Relaxed crystal structures

Rb4Hf2B7N7F12 (P3), relaxed in r2SCAN:
{"group": "P3", "cell": {"a": 6.584, "c": 12.979}, "sites": [["Rb", "1a", 0, 0, 0], ["Rb", "1a", 0, 0, 0.3316], ["Rb", "1b", "1/3", "2/3", 0.1621], ["Rb", "1b", "1/3", "2/3", 0.8299], ["Hf", "1c", "2/3", "1/3", 0.2552], ["Hf", "1c", "2/3", "1/3", 0.9082], ["B", "1a", 0, 0, 0.5818], ["B", "3d", 0.1426, 0.4284, 0.5828], ["B", "3d", 0.4291, 0.2859, 0.5826], ["N", "1c", "2/3", "1/3", 0.5827], ["N", "3d", 0.0955, 0.6192, 0.5858], ["N", "3d", 0.238, 0.0476, 0.5794], ["F", "3d", 0.3711, 0.1259, 0.1738], ["F", "3d", 0.3832, 0.1275, 0.8241], ["F", "3d", 0.4594, 0.422, 0.9894], ["F", "3d", 0.4602, 0.41, 0.3392]]}

Rb4Hf2B7N7F12 (P-3), relaxed in r2SCAN:
{"group": "P-3", "cell": {"a": 6.619, "c": 25.977}, "sites": [["N", "2d", "1/3", "2/3", 0.0679], ["N", "6g", 0.4762, 0.0952, 0.0664], ["N", "6g", 0.1903, 0.2381, 0.0657], ["B", "2d", "2/3", "1/3", 0.0666], ["B", "6g", 0.0946, 0.6191, 0.0665], ["B", "6g", 0.2381, 0.0477, 0.066], ["Hf", "2c", 0, 0, 0.2264], ["Hf", "2d", "2/3", "1/3", 0.41], ["Rb", "2d", "1/3", "2/3", 0.2038], ["Rb", "2d", "2/3", "1/3", 0.2668], ["Rb", "2c", 0, 0, 0.3717], ["Rb", "2d", "1/3", "2/3", 0.4455], ["F", "6g", 0.7774, 0.0624, 0.1874], ["F", "6g", 0.2097, 0.9405, 0.2723], ["F", "6g", 0.4545, 0.3943, 0.366], ["F", "6g", 0.8804, 0.274, 0.4535]]}

Rb4Hf2B7N7F12 (P1), relaxed in r2SCAN:
{"group": "P1", "cell": {"a": 6.621, "b": 6.633, "c": 12.601, "alpha": 86.3, "beta": 97.86, "gamma": 119.91}, "sites": [["B", "1a", 0, 0, 0], ["B", "1a", 0.1442, 0.4284, 0.0012], ["B", "1a", 0.2862, 0.8579, -0.0023], ["B", "1a", 0.4286, 0.2861, -0.0002], ["B", "1a", 0.5722, 0.7143, 0.0017], ["B", "1a", 0.7148, 0.1427, 0.0021], ["B", "1a", 0.8568, 0.5717, -0.0001], ["N", "1a", 0.6666, 0.3335, -0.0018], ["N", "1a", 0.8102, 0.7621, 0.0003], ["N", "1a", 0.9527, 0.1909, 0.0001], ["N", "1a", 0.0956, 0.6193, -0.0005], ["N", "1a", 0.2386, 0.0477, 0.0007], ["N", "1a", 0.3821, 0.4766, 0.0021], ["N", "1a", 0.5246, 0.905, 0.0016], ["Hf", "1a", 0.9429, 0.1463, 0.3657], ["Hf", "1a", 0.113, 1.033, 0.638], ["Rb", "1a", 0.2692, 0.8643, 0.2566], ["Rb", "1a", 0.7868, 0.3153, 0.7466], ["Rb", "1a", 0.679, 0.5027, 0.4113], ["Rb", "1a", 0.3769, 0.6766, 0.5924], ["F", "1a", 0.079, 0.9583, 0.4658], ["F", "1a", 0.9772, 0.2214, 0.538], ["F", "1a", 0.7345, 0.2199, 0.2611], ["F", "1a", 0.3212, 0.9588, 0.7425], ["F", "1a", 0.2423, 0.2581, 0.3013], ["F", "1a", 0.8136, 0.9214, 0.7024], ["F", "1a", 0.8482, 0.8791, 0.2662], ["F", "1a", 0.2079, 0.2999, 0.7378], ["F", "1a", 0.0952, 0.4961, 0.3877], ["F", "1a", 0.9604, 0.6833, 0.6159], ["F", "1a", 0.6305, 0.9119, 0.4199], ["F", "1a", 0.4254, 0.2677, 0.584]]}
